Relaxed structures from a DFT study of the etch step (*Ge)2SiF2 + F(g) → (*Ge)SiF3 + *Ge• (F• breaking the Si-Ge back bond, from the Si side; once the site has reacted with 1 F2; Ge in place of two of the site's Si neighbours) on Si(100)-(2×1), with one F on each dimer atom

They can include metastable forms and reference structures, such as a clean host or a free molecule. Learned potentials proposed many of the starting structures, and made any amorphous part.

A slab (F11Ge2H16Si54), relaxed in r2SCAN+rVV10 with the first 32 atoms held:
83
Lattice="10.8715 0 0 0 10.8715 0 0 0 25" pbc="T T F"
H 0.806 0.806 6.004
H 6.24 0.804 6
H 1.912 1.912 6.004
H 7.35 1.914 6
H 3.523 3.523 6.004
H 8.957 3.522 6
H 4.63 4.63 6.004
H 10.068 4.632 6
H 0.804 6.24 6
H 6.241 6.241 6.004
H 1.914 7.35 6
H 7.348 7.348 6.004
H 3.522 8.957 6
H 8.959 8.959 6.004
H 4.632 10.068 6
H 10.066 10.066 6.004
Si 0 0 6.927
Si 5.436 0 6.927
Si 2.718 2.718 6.927
Si 8.154 2.718 6.927
Si 0 5.436 6.927
Si 5.436 5.436 6.927
Si 2.718 8.154 6.927
Si 8.154 8.154 6.927
Si 4.077 1.359 8.286
Si 9.513 1.359 8.286
Si 1.359 4.077 8.286
Si 6.795 4.077 8.286
Si 4.077 6.795 8.286
Si 9.513 6.795 8.286
Si 1.359 9.513 8.286
Si 6.795 9.513 8.286
Si 8.134 0.016 9.645
Si 0 2.732 9.647
Si 5.456 2.69 9.64
Si 8.171 5.417 9.631
Si 2.695 5.455 9.647
Si 0.015 8.135 9.64
Si 5.417 8.163 9.642
Si 2.725 0.007 9.658
Si 4.099 4.088 10.923
Si 6.801 6.788 10.933
Si 9.517 9.516 10.935
Si 1.387 1.412 11.001
Si 9.512 4.07 11.031
Si 4.06 9.498 11.042
Si 6.785 1.345 11.07
Si 1.344 6.792 11.065
Si 0.009 0.002 12.269
Si 2.8 2.78 12.345
Si 5.446 5.415 12.265
Si 8.146 8.154 12.263
Si 8.173 2.714 12.426
Si 10.821 5.443 12.436
Si 2.708 8.145 12.448
Si 5.414 10.832 12.441
Si 9.516 1.262 13.714
Si 4.026 1.356 13.746
Si 6.791 4.132 13.694
Ge 4.111 6.702 13.738
Si 9.434 6.848 13.738
Si 6.809 9.42 13.727
Si 1.291 9.536 13.728
Ge 1.361 4.052 13.794
Si 2.202 0.449 14.944
Si 0.446 2.11 14.935
Si 10.34 8.658 14.933
Si 8.616 10.333 14.933
Si 5.462 2.718 14.999
Si 7.652 5.923 14.961
Si 5.928 7.609 14.975
F 1.99 6.829 15.738
F 6.447 1.762 15.813
Si 1.558 5.305 15.807
F 4.644 3.571 16.062
F 0.03 5.365 16.217
F 2.598 0.081 16.45
F 0.103 2.498 16.451
F 8.018 5.498 16.458
F 5.564 8.047 16.468
F 10.661 8.34 16.467
F 8.303 10.675 16.461
F 2.356 4.631 16.971

A slab (F11Ge2H16Si54, net moment 1 μB), relaxed in r2SCAN+rVV10 with the first 32 atoms held:
83
Lattice="10.8715 0 0 0 10.8715 0 0 0 25" pbc="T T F"
H 0.806 0.806 6.004
H 6.24 0.804 6
H 1.912 1.912 6.004
H 7.35 1.914 6
H 3.523 3.523 6.004
H 8.957 3.522 6
H 4.63 4.63 6.004
H 10.068 4.632 6
H 0.804 6.24 6
H 6.241 6.241 6.004
H 1.914 7.35 6
H 7.348 7.348 6.004
H 3.522 8.957 6
H 8.959 8.959 6.004
H 4.632 10.068 6
H 10.066 10.066 6.004
Si 0 0 6.927
Si 5.436 0 6.927
Si 2.718 2.718 6.927
Si 8.154 2.718 6.927
Si 0 5.436 6.927
Si 5.436 5.436 6.927
Si 2.718 8.154 6.927
Si 8.154 8.154 6.927
Si 4.077 1.359 8.286
Si 9.513 1.359 8.286
Si 1.359 4.077 8.286
Si 6.795 4.077 8.286
Si 4.077 6.795 8.286
Si 9.513 6.795 8.286
Si 1.359 9.513 8.286
Si 6.795 9.513 8.286
Si 2.73 0 9.638
Si 5.461 2.693 9.639
Si 10.864 2.739 9.646
Si 8.168 5.415 9.635
Si 2.682 5.462 9.646
Si 0.014 8.139 9.637
Si 5.431 8.157 9.646
Si 8.131 0.015 9.653
Si 4.071 4.071 10.909
Si 1.379 1.387 10.962
Si 9.507 4.081 11.047
Si 6.802 6.759 10.968
Si 4.077 9.514 11.021
Si 9.527 9.507 10.953
Si 6.799 1.364 11.079
Si 1.331 6.804 11.071
Si 0.008 0.025 12.267
Si 2.761 2.749 12.296
Si 5.412 5.383 12.266
Si 8.131 8.168 12.265
Si 10.799 5.471 12.447
Si 2.697 8.199 12.402
Si 5.426 10.843 12.426
Si 8.178 2.732 12.457
Si 4 1.349 13.716
Si 9.567 1.302 13.744
Si 6.746 4.132 13.721
Ge 4.137 6.795 13.691
Si 6.863 9.476 13.735
Si 1.281 9.556 13.71
Ge 1.373 4.039 13.765
Si 9.709 6.48 14.339
Si 2.195 0.46 14.948
Si 5.92 7.72 14.944
Si 8.68 10.347 14.928
Si 0.486 2.181 14.983
Si 5.549 2.561 14.986
Si 7.517 5.944 15.02
Si 10.387 8.662 14.986
Si 2.616 5.615 15.053
F 6.653 1.487 15.431
F 10.337 5.487 15.49
F 1.69 6.821 15.542
F 4.965 3.125 16.341
F 2.628 0.06 16.434
F 3.207 4.997 16.379
F 5.472 8.125 16.424
F 0.112 2.548 16.49
F 10.777 8.61 16.54
F 8.374 10.635 16.47
F 7.646 5.502 16.556

A slab (F11Ge2H16Si54), relaxed in r2SCAN+rVV10 with the first 32 atoms held:
83
Lattice="10.8715 0 0 0 10.8715 0 0 0 25" pbc="T T F"
H 0.806 0.806 6.004
H 6.24 0.804 6
H 1.912 1.912 6.004
H 7.35 1.914 6
H 3.523 3.523 6.004
H 8.957 3.522 6
H 4.63 4.63 6.004
H 10.068 4.632 6
H 0.804 6.24 6
H 6.241 6.241 6.004
H 1.914 7.35 6
H 7.348 7.348 6.004
H 3.522 8.957 6
H 8.959 8.959 6.004
H 4.632 10.068 6
H 10.066 10.066 6.004
Si 0 0 6.927
Si 5.436 0 6.927
Si 2.718 2.718 6.927
Si 8.154 2.718 6.927
Si 0 5.436 6.927
Si 5.436 5.436 6.927
Si 2.718 8.154 6.927
Si 8.154 8.154 6.927
Si 4.077 1.359 8.286
Si 9.513 1.359 8.286
Si 1.359 4.077 8.286
Si 6.795 4.077 8.286
Si 4.077 6.795 8.286
Si 9.513 6.795 8.286
Si 1.359 9.513 8.286
Si 6.795 9.513 8.286
Si 8.134 0.017 9.645
Si -0.001 2.732 9.647
Si 5.456 2.69 9.64
Si 8.17 5.418 9.63
Si 2.695 5.455 9.647
Si 0.015 8.134 9.641
Si 5.417 8.162 9.642
Si 2.725 0.006 9.658
Si 4.098 4.088 10.924
Si 6.799 6.787 10.933
Si 9.516 9.516 10.935
Si 1.386 1.411 11
Si 9.509 4.069 11.03
Si 4.059 9.496 11.043
Si 6.785 1.346 11.071
Si 1.345 6.791 11.066
Si 0.008 0.003 12.269
Si 2.796 2.782 12.344
Si 5.446 5.414 12.266
Si 8.142 8.155 12.262
Si 8.17 2.715 12.429
Si 10.819 5.442 12.433
Si 5.411 10.832 12.442
Si 2.71 8.142 12.45
Si 9.516 1.263 13.716
Si 4.022 1.357 13.744
Si 6.787 4.132 13.699
Ge 4.112 6.699 13.742
Si 9.432 6.848 13.733
Si 6.807 9.422 13.729
Si 1.29 9.534 13.725
Ge 1.355 4.05 13.793
Si 2.2 0.446 14.943
Si 0.446 2.109 14.937
Si 10.339 8.657 14.93
Si 8.617 10.335 14.932
Si 5.465 2.707 15
Si 7.653 5.924 14.963
Si 5.93 7.611 14.976
F 1.948 6.852 15.695
F 6.454 1.742 15.798
Si 1.555 5.318 15.794
F 4.656 3.549 16.077
F 0.034 5.351 16.233
F 2.599 0.076 16.447
F 0.111 2.49 16.457
F 8.036 5.499 16.455
F 5.561 8.047 16.469
F 10.65 8.341 16.467
F 8.313 10.666 16.463
F 2.385 4.678 16.955

A slab (F11Ge2H16Si54, net moment 1 μB), relaxed in r2SCAN+rVV10 with the first 32 atoms held:
83
Lattice="10.8715 0 0 0 10.8715 0 0 0 25" pbc="T T F"
H 0.806 0.806 6.004
H 6.24 0.804 6
H 1.912 1.912 6.004
H 7.35 1.914 6
H 3.523 3.523 6.004
H 8.957 3.522 6
H 4.63 4.63 6.004
H 10.068 4.632 6
H 0.804 6.24 6
H 6.241 6.241 6.004
H 1.914 7.35 6
H 7.348 7.348 6.004
H 3.522 8.957 6
H 8.959 8.959 6.004
H 4.632 10.068 6
H 10.066 10.066 6.004
Si 0 0 6.927
Si 5.436 0 6.927
Si 2.718 2.718 6.927
Si 8.154 2.718 6.927
Si 0 5.436 6.927
Si 5.436 5.436 6.927
Si 2.718 8.154 6.927
Si 8.154 8.154 6.927
Si 4.077 1.359 8.286
Si 9.513 1.359 8.286
Si 1.359 4.077 8.286
Si 6.795 4.077 8.286
Si 4.077 6.795 8.286
Si 9.513 6.795 8.286
Si 1.359 9.513 8.286
Si 6.795 9.513 8.286
Si 8.135 0.016 9.644
Si -0.001 2.732 9.646
Si 5.457 2.688 9.64
Si 8.171 5.419 9.63
Si 2.695 5.454 9.645
Si 0.015 8.132 9.641
Si 5.417 8.164 9.64
Si 2.725 0.01 9.656
Si 4.091 4.079 10.921
Si 6.801 6.79 10.933
Si 9.516 9.513 10.934
Si 1.385 1.412 11.001
Si 9.511 4.07 11.031
Si 4.062 9.505 11.039
Si 6.786 1.344 11.07
Si 1.341 6.783 11.066
Si 5.455 5.398 12.25
Si 0.008 0 12.264
Si 2.791 2.781 12.35
Si 8.146 8.156 12.267
Si 8.176 2.71 12.424
Si 10.82 5.436 12.44
Si 2.695 8.161 12.428
Si 5.417 10.833 12.445
Si 9.518 1.257 13.713
Si 4.024 1.358 13.745
Si 6.796 4.13 13.694
Ge 4.165 6.765 13.682
Si 9.438 6.849 13.736
Si 6.82 9.432 13.739
Si 1.291 9.543 13.726
Ge 1.344 4.036 13.807
Si 2.199 0.456 14.944
Si 0.436 2.111 14.934
Si 10.347 8.658 14.93
Si 8.624 10.34 14.934
Si 5.45 2.731 14.997
Si 7.658 5.924 14.958
Si 5.95 7.628 14.978
F 2.083 6.769 15.735
F 6.418 1.79 15.846
Si 1.555 5.276 15.821
F 4.616 3.612 16.025
F 0.029 5.416 16.215
F 2.593 0.082 16.449
F 0.077 2.496 16.449
F 8.018 5.498 16.456
F 5.553 8.032 16.472
F 10.693 8.332 16.458
F 8.312 10.685 16.462
F 2.304 4.572 17.001

A slab (F11Ge2H16Si54, net moment 1 μB), relaxed in r2SCAN+rVV10 with the first 32 atoms held:
83
Lattice="10.8715 0 0 0 10.8715 0 0 0 25" pbc="T T F"
H 0.806 0.806 6.004
H 6.24 0.804 6
H 1.912 1.912 6.004
H 7.35 1.914 6
H 3.523 3.523 6.004
H 8.957 3.522 6
H 4.63 4.63 6.004
H 10.068 4.632 6
H 0.804 6.24 6
H 6.241 6.241 6.004
H 1.914 7.35 6
H 7.348 7.348 6.004
H 3.522 8.957 6
H 8.959 8.959 6.004
H 4.632 10.068 6
H 10.066 10.066 6.004
Si 0 0 6.927
Si 5.436 0 6.927
Si 2.718 2.718 6.927
Si 8.154 2.718 6.927
Si 0 5.436 6.927
Si 5.436 5.436 6.927
Si 2.718 8.154 6.927
Si 8.154 8.154 6.927
Si 4.077 1.359 8.286
Si 9.513 1.359 8.286
Si 1.359 4.077 8.286
Si 6.795 4.077 8.286
Si 4.077 6.795 8.286
Si 9.513 6.795 8.286
Si 1.359 9.513 8.286
Si 6.795 9.513 8.286
Si 8.135 0.016 9.643
Si -0.001 2.732 9.646
Si 5.456 2.688 9.64
Si 8.171 5.419 9.631
Si 2.695 5.454 9.645
Si 0.015 8.132 9.64
Si 5.417 8.164 9.641
Si 2.725 0.01 9.656
Si 4.09 4.078 10.923
Si 6.801 6.789 10.933
Si 9.516 9.512 10.932
Si 1.386 1.412 11.001
Si 9.512 4.071 11.031
Si 4.062 9.506 11.04
Si 6.785 1.344 11.07
Si 1.341 6.784 11.066
Si 5.454 5.399 12.25
Si 8.146 8.156 12.266
Si 0.008 10.87 12.261
Si 8.176 2.71 12.421
Si 2.791 2.78 12.352
Si 10.821 5.436 12.442
Si 2.694 8.161 12.428
Si 5.417 10.834 12.446
Si 9.518 1.254 13.708
Si 4.025 1.358 13.748
Si 6.797 4.129 13.692
Ge 4.161 6.763 13.683
Si 9.439 6.85 13.736
Si 6.82 9.431 13.739
Si 1.292 9.544 13.726
Ge 1.346 4.038 13.81
Si 2.197 0.458 14.945
Si 0.431 2.111 14.931
Si 10.348 8.658 14.93
Si 8.624 10.341 14.933
Si 5.436 2.748 14.997
Si 7.657 5.923 14.956
Si 5.948 7.627 14.978
Si 1.559 5.251 15.84
F 2.143 6.723 15.802
F 6.383 1.828 15.889
F 4.58 3.658 15.985
F 0.029 5.436 16.203
F 0.059 2.494 16.443
F 2.589 0.083 16.451
F 8.017 5.497 16.454
F 5.554 8.031 16.473
F 10.705 8.33 16.455
F 8.306 10.695 16.458
F 2.249 4.491 17.022

A slab (F11Ge2H16Si54), relaxed in r2SCAN+rVV10 with the first 32 atoms held:
83
Lattice="10.8715 0 0 0 10.8715 0 0 0 25" pbc="T T F"
H 0.806 0.806 6.004
H 6.24 0.804 6
H 1.912 1.912 6.004
H 7.35 1.914 6
H 3.523 3.523 6.004
H 8.957 3.522 6
H 4.63 4.63 6.004
H 10.068 4.632 6
H 0.804 6.24 6
H 6.241 6.241 6.004
H 1.914 7.35 6
H 7.348 7.348 6.004
H 3.522 8.957 6
H 8.959 8.959 6.004
H 4.632 10.068 6
H 10.066 10.066 6.004
Si 0 0 6.927
Si 5.436 0 6.927
Si 2.718 2.718 6.927
Si 8.154 2.718 6.927
Si 0 5.436 6.927
Si 5.436 5.436 6.927
Si 2.718 8.154 6.927
Si 8.154 8.154 6.927
Si 4.077 1.359 8.286
Si 9.513 1.359 8.286
Si 1.359 4.077 8.286
Si 6.795 4.077 8.286
Si 4.077 6.795 8.286
Si 9.513 6.795 8.286
Si 1.359 9.513 8.286
Si 6.795 9.513 8.286
Si 8.137 0.019 9.645
Si 5.464 2.698 9.639
Si 10.862 2.737 9.642
Si 2.698 5.459 9.647
Si 0.019 8.139 9.64
Si 5.422 8.154 9.647
Si 2.737 10.855 9.631
Si 8.147 5.429 9.658
Si 1.365 1.353 10.933
Si 4.066 4.055 10.923
Si 9.509 9.508 10.934
Si 9.527 4.094 11.042
Si 6.742 6.767 11.001
Si 4.084 9.513 11.031
Si 6.808 1.368 11.069
Si 1.362 6.81 11.065
Si -0.001 0.007 12.263
Si 2.738 2.707 12.264
Si 5.373 5.354 12.345
Si 8.152 8.145 12.269
Si 8.193 2.74 12.442
Si 0.009 5.447 12.447
Si 2.71 8.204 12.436
Si 5.44 10.852 12.426
Si 9.605 1.345 13.727
Si 4.022 1.363 13.694
Ge 1.45 4.042 13.736
Si 6.797 4.128 13.747
Si 9.488 6.863 13.728
Si 6.893 9.51 13.714
Si 1.306 9.591 13.738
Ge 4.101 6.792 13.794
Si 7.704 5.952 14.945
Si 6.043 7.708 14.935
Si 10.367 8.685 14.933
Si 8.692 10.409 14.933
Si 2.231 0.502 14.961
Si 0.544 2.225 14.974
Si 5.434 2.692 14.999
F 6.388 1.708 15.815
F 1.333 6.154 15.751
Si 2.853 6.597 15.811
F 4.579 3.51 16.06
F 2.783 8.126 16.215
F 2.656 0.135 16.457
F 0.107 2.589 16.468
F 8.073 5.556 16.451
F 5.655 8.052 16.451
F 10.687 8.361 16.467
F 8.351 10.723 16.462
F 3.539 5.809 16.976

A slab (F11Ge2H16Si54, net moment 1 μB), relaxed in r2SCAN+rVV10 with the first 32 atoms held:
83
Lattice="10.8715 0 0 0 10.8715 0 0 0 25" pbc="T T F"
H 0.806 0.806 6.004
H 6.24 0.804 6
H 1.912 1.912 6.004
H 7.35 1.914 6
H 3.523 3.523 6.004
H 8.957 3.522 6
H 4.63 4.63 6.004
H 10.068 4.632 6
H 0.804 6.24 6
H 6.241 6.241 6.004
H 1.914 7.35 6
H 7.348 7.348 6.004
H 3.522 8.957 6
H 8.959 8.959 6.004
H 4.632 10.068 6
H 10.066 10.066 6.004
Si 0 0 6.927
Si 5.436 0 6.927
Si 2.718 2.718 6.927
Si 8.154 2.718 6.927
Si 0 5.436 6.927
Si 5.436 5.436 6.927
Si 2.718 8.154 6.927
Si 8.154 8.154 6.927
Si 4.077 1.359 8.286
Si 9.513 1.359 8.286
Si 1.359 4.077 8.286
Si 6.795 4.077 8.286
Si 4.077 6.795 8.286
Si 9.513 6.795 8.286
Si 1.359 9.513 8.286
Si 6.795 9.513 8.286
Si 8.138 0.019 9.644
Si 5.466 2.697 9.639
Si 10.861 2.737 9.64
Si 2.699 5.459 9.645
Si 0.021 8.139 9.64
Si 5.422 8.154 9.646
Si 2.735 10.855 9.631
Si 8.143 5.43 9.656
Si 1.363 1.352 10.933
Si 4.074 4.062 10.921
Si 9.511 9.508 10.934
Si 9.52 4.092 11.039
Si 6.741 6.768 11.001
Si 4.084 9.514 11.031
Si 6.809 1.368 11.07
Si 1.37 6.813 11.065
Si 10.868 0.007 12.266
Si 2.754 2.699 12.251
Si 5.372 5.361 12.35
Si 8.152 8.146 12.264
Si 8.191 2.737 12.444
Si 10.865 5.46 12.429
Si 2.717 8.205 12.439
Si 5.443 10.849 12.424
Si 9.594 1.334 13.737
Si 4.025 1.358 13.693
Ge 1.391 3.992 13.684
Si 6.795 4.129 13.746
Si 9.482 6.863 13.727
Si 6.897 9.507 13.714
Si 1.305 9.587 13.736
Ge 4.116 6.809 13.806
Si 7.697 5.955 14.944
Si 6.042 7.717 14.934
Si 10.368 8.679 14.93
Si 8.686 10.403 14.934
Si 2.231 0.496 14.957
Si 0.527 2.205 14.979
Si 5.423 2.703 14.997
F 1.382 6.072 15.736
F 6.365 1.734 15.845
Si 2.876 6.597 15.82
F 4.543 3.534 16.028
F 2.738 8.123 16.216
F 8.071 5.561 16.45
F 5.657 8.074 16.449
F 2.657 0.136 16.455
F 0.121 2.595 16.474
F 10.694 8.334 16.458
F 8.342 10.715 16.463
F 3.581 5.846 16.998

A slab (F11Ge2H16Si54, net moment 1 μB), relaxed in r2SCAN+rVV10 with the first 32 atoms held:
83
Lattice="10.8715 0 0 0 10.8715 0 0 0 25" pbc="T T F"
H 0.806 0.806 6.004
H 6.24 0.804 6
H 1.912 1.912 6.004
H 7.35 1.914 6
H 3.523 3.523 6.004
H 8.958 3.522 6
H 4.63 4.63 6.004
H 10.068 4.632 6
H 0.804 6.24 6
H 6.241 6.241 6.004
H 7.348 7.348 6.004
H 1.914 7.35 6
H 3.522 8.958 6
H 8.959 8.959 6.004
H 4.632 10.068 6
H 10.066 10.066 6.004
Si 0 0 6.927
Si 5.436 0 6.927
Si 2.718 2.718 6.927
Si 8.154 2.718 6.927
Si 0 5.436 6.927
Si 5.436 5.436 6.927
Si 2.718 8.154 6.927
Si 8.154 8.154 6.927
Si 4.077 1.359 8.286
Si 9.513 1.359 8.286
Si 1.359 4.077 8.286
Si 6.795 4.077 8.286
Si 4.077 6.795 8.286
Si 9.513 6.795 8.286
Si 1.359 9.513 8.286
Si 6.795 9.513 8.286
Si 8.135 0.016 9.644
Si 0 2.732 9.646
Si 5.457 2.689 9.639
Si 8.17 5.419 9.631
Si 2.695 5.455 9.645
Si 0.016 8.132 9.64
Si 5.417 8.165 9.641
Si 2.725 0.011 9.656
Si 4.092 4.08 10.922
Si 6.801 6.79 10.933
Si 9.516 9.513 10.933
Si 1.386 1.413 11.002
Si 9.512 4.071 11.031
Si 4.061 9.505 11.04
Si 6.786 1.345 11.07
Si 1.341 6.785 11.066
Si 0.008 0 12.263
Si 5.453 5.401 12.252
Si 8.146 8.157 12.265
Si 8.176 2.71 12.422
Si 2.792 2.783 12.351
Si 10.821 5.438 12.44
Si 2.695 8.159 12.431
Si 5.417 10.835 12.445
Si 9.517 1.255 13.712
Si 4.025 1.359 13.747
Si 6.796 4.128 13.69
Ge 4.152 6.753 13.69
Si 9.437 6.849 13.736
Si 6.817 9.429 13.737
Si 1.29 9.543 13.726
Ge 1.346 4.04 13.808
Si 2.197 0.458 14.944
Si 0.434 2.113 14.932
Si 10.345 8.658 14.931
Si 8.619 10.339 14.933
Si 5.44 2.746 14.997
Si 7.654 5.923 14.954
Si 5.944 7.624 14.974
Si 1.559 5.264 15.833
F 2.12 6.746 15.783
F 6.391 1.82 15.88
F 4.591 3.65 15.995
F 0.029 5.431 16.205
F 2.591 0.084 16.449
F 0.07 2.496 16.446
F 8.015 5.494 16.451
F 5.556 8.029 16.471
F 10.697 8.332 16.457
F 8.301 10.69 16.459
F 2.268 4.523 17.015

A slab (F11Ge2H16Si54), relaxed in r2SCAN+rVV10 with the first 32 atoms held:
83
Lattice="10.8715 0 0 0 10.8715 0 0 0 25" pbc="T T F"
H 0.806 0.806 6.004
H 6.24 0.804 6
H 1.912 1.912 6.004
H 7.35 1.914 6
H 3.523 3.523 6.004
H 8.957 3.522 6
H 4.63 4.63 6.004
H 10.068 4.632 6
H 0.804 6.24 6
H 6.241 6.241 6.004
H 1.914 7.35 6
H 7.348 7.348 6.004
H 3.522 8.957 6
H 8.959 8.959 6.004
H 4.632 10.068 6
H 10.066 10.066 6.004
Si 0 0 6.927
Si 5.436 0 6.927
Si 2.718 2.718 6.927
Si 8.154 2.718 6.927
Si 0 5.436 6.927
Si 5.436 5.436 6.927
Si 2.718 8.154 6.927
Si 8.154 8.154 6.927
Si 4.077 1.359 8.286
Si 9.513 1.359 8.286
Si 1.359 4.077 8.286
Si 6.795 4.077 8.286
Si 4.077 6.795 8.286
Si 9.513 6.795 8.286
Si 1.359 9.513 8.286
Si 6.795 9.513 8.286
Si 8.134 0.016 9.645
Si 0 2.732 9.647
Si 5.456 2.69 9.639
Si 8.171 5.417 9.631
Si 2.694 5.455 9.647
Si 0.015 8.134 9.64
Si 5.417 8.163 9.642
Si 2.725 0.007 9.658
Si 4.098 4.088 10.923
Si 6.8 6.788 10.932
Si 9.517 9.515 10.934
Si 1.387 1.412 11.001
Si 9.512 4.07 11.031
Si 4.06 9.499 11.043
Si 6.785 1.345 11.07
Si 1.344 6.792 11.065
Si 0.008 0.001 12.268
Si 2.799 2.781 12.346
Si 5.446 5.416 12.264
Si 8.146 8.154 12.263
Si 8.172 2.714 12.425
Si 10.821 5.443 12.436
Si 2.708 8.144 12.447
Si 5.413 10.832 12.443
Si 9.515 1.26 13.713
Si 4.025 1.357 13.748
Si 6.79 4.132 13.692
Ge 4.109 6.7 13.737
Si 9.433 6.848 13.738
Si 6.808 9.419 13.728
Si 1.291 9.536 13.727
Ge 1.361 4.054 13.795
Si 2.2 0.45 14.945
Si 0.443 2.111 14.934
Si 10.341 8.657 14.932
Si 8.616 10.333 14.933
Si 5.46 2.721 14.999
Si 7.649 5.923 14.96
Si 5.925 7.608 14.972
F 6.443 1.768 15.818
Si 1.556 5.292 15.818
F 2.018 6.807 15.776
F 4.642 3.58 16.058
F 0.024 5.376 16.211
F 0.095 2.499 16.449
F 2.595 0.081 16.45
F 8.016 5.496 16.456
F 5.56 8.044 16.466
F 10.67 8.337 16.465
F 8.303 10.674 16.461
F 2.328 4.584 16.98

A slab (F11Ge2H16Si54, net moment 1 μB), relaxed in r2SCAN+rVV10 with the first 32 atoms held:
83
Lattice="10.8715 0 0 0 10.8715 0 0 0 25" pbc="T T F"
H 0.806 0.806 6.004
H 6.24 0.804 6
H 1.912 1.912 6.004
H 7.35 1.914 6
H 3.523 3.523 6.004
H 8.957 3.522 6
H 4.63 4.63 6.004
H 10.068 4.632 6
H 0.804 6.24 6
H 6.241 6.241 6.004
H 1.914 7.35 6
H 7.348 7.348 6.004
H 3.522 8.957 6
H 8.959 8.959 6.004
H 4.632 10.068 6
H 10.066 10.066 6.004
Si 0 0 6.927
Si 5.436 0 6.927
Si 2.718 2.718 6.927
Si 8.154 2.718 6.927
Si 0 5.436 6.927
Si 5.436 5.436 6.927
Si 2.718 8.154 6.927
Si 8.154 8.154 6.927
Si 4.077 1.359 8.286
Si 9.513 1.359 8.286
Si 1.359 4.077 8.286
Si 6.795 4.077 8.286
Si 4.077 6.795 8.286
Si 9.513 6.795 8.286
Si 1.359 9.513 8.286
Si 6.795 9.513 8.286
Si 8.135 0.016 9.643
Si -0.001 2.732 9.646
Si 5.456 2.688 9.64
Si 8.171 5.419 9.631
Si 2.695 5.454 9.645
Si 0.015 8.132 9.64
Si 5.417 8.164 9.641
Si 2.725 0.01 9.656
Si 4.09 4.078 10.923
Si 6.801 6.789 10.933
Si 9.516 9.512 10.933
Si 1.386 1.412 11.001
Si 9.512 4.071 11.031
Si 4.062 9.506 11.04
Si 6.785 1.344 11.07
Si 1.341 6.783 11.066
Si 5.454 5.399 12.25
Si 8.146 8.156 12.266
Si 0.008 10.87 12.261
Si 8.176 2.71 12.421
Si 2.791 2.78 12.351
Si 10.821 5.436 12.442
Si 2.695 8.161 12.428
Si 5.417 10.834 12.446
Si 9.518 1.255 13.708
Si 4.025 1.358 13.748
Si 6.797 4.129 13.692
Ge 4.161 6.763 13.683
Si 9.439 6.85 13.736
Si 6.82 9.431 13.739
Si 1.292 9.544 13.726
Ge 1.345 4.038 13.81
Si 2.197 0.458 14.945
Si 0.431 2.111 14.931
Si 10.348 8.658 14.93
Si 8.624 10.341 14.933
Si 5.436 2.747 14.997
Si 7.657 5.923 14.957
Si 5.948 7.627 14.978
Si 1.558 5.253 15.839
F 2.139 6.726 15.797
F 6.385 1.826 15.887
F 4.582 3.655 15.987
F 0.028 5.435 16.203
F 0.06 2.494 16.444
F 2.589 0.083 16.451
F 8.017 5.497 16.454
F 5.554 8.031 16.472
F 10.704 8.331 16.455
F 8.307 10.695 16.458
F 2.252 4.497 17.021

A slab (F11Ge2H16Si54, net moment 1 μB), relaxed in r2SCAN+rVV10 with the first 32 atoms held:
83
Lattice="10.8715 0 0 0 10.8715 0 0 0 25" pbc="T T F"
H 0.806 0.806 6.004
H 6.24 0.804 6
H 1.912 1.912 6.004
H 7.35 1.914 6
H 3.523 3.523 6.004
H 8.957 3.522 6
H 4.63 4.63 6.004
H 10.068 4.632 6
H 0.804 6.24 6
H 6.241 6.241 6.004
H 1.914 7.35 6
H 7.348 7.348 6.004
H 3.522 8.957 6
H 8.959 8.959 6.004
H 4.632 10.068 6
H 10.066 10.066 6.004
Si 0 0 6.927
Si 5.436 0 6.927
Si 2.718 2.718 6.927
Si 8.154 2.718 6.927
Si 0 5.436 6.927
Si 5.436 5.436 6.927
Si 2.718 8.154 6.927
Si 8.154 8.154 6.927
Si 4.077 1.359 8.286
Si 9.513 1.359 8.286
Si 1.359 4.077 8.286
Si 6.795 4.077 8.286
Si 4.077 6.795 8.286
Si 9.513 6.795 8.286
Si 1.359 9.513 8.286
Si 6.795 9.513 8.286
Si 8.134 0.016 9.643
Si 0 2.732 9.646
Si 5.455 2.689 9.64
Si 8.17 5.419 9.631
Si 2.695 5.454 9.646
Si 0.016 8.131 9.64
Si 5.417 8.165 9.641
Si 2.725 0.011 9.656
Si 4.091 4.08 10.925
Si 6.8 6.789 10.933
Si 9.516 9.511 10.931
Si 1.386 1.412 11.001
Si 9.513 4.071 11.031
Si 4.062 9.507 11.04
Si 6.784 1.344 11.069
Si 1.341 6.784 11.066
Si 5.453 5.402 12.254
Si 8.145 8.156 12.264
Si 0.008 10.869 12.26
Si 8.176 2.709 12.419
Si 2.79 2.781 12.354
Si 10.822 5.436 12.442
Si 2.696 8.16 12.429
Si 5.416 10.835 12.448
Si 9.516 1.252 13.705
Si 6.799 4.127 13.689
Ge 4.152 6.755 13.693
Si 9.437 6.849 13.735
Si 6.818 9.428 13.737
Si 1.291 9.543 13.725
Si 4.024 1.359 13.752
Ge 1.345 4.038 13.813
Si 2.194 0.458 14.946
Si 0.426 2.11 14.93
Si 10.347 8.656 14.93
Si 8.621 10.339 14.93
Si 5.426 2.763 14.997
Si 7.656 5.922 14.955
Si 5.946 7.624 14.977
F 6.356 1.857 15.92
Si 1.56 5.227 15.86
F 2.178 6.685 15.863
F 4.56 3.695 15.956
F 0.029 5.438 16.203
F 0.047 2.489 16.441
F 2.584 0.082 16.452
F 8.018 5.495 16.452
F 5.563 8.032 16.474
F 10.707 8.329 16.454
F 8.3 10.7 16.454
F 2.214 4.423 17.033
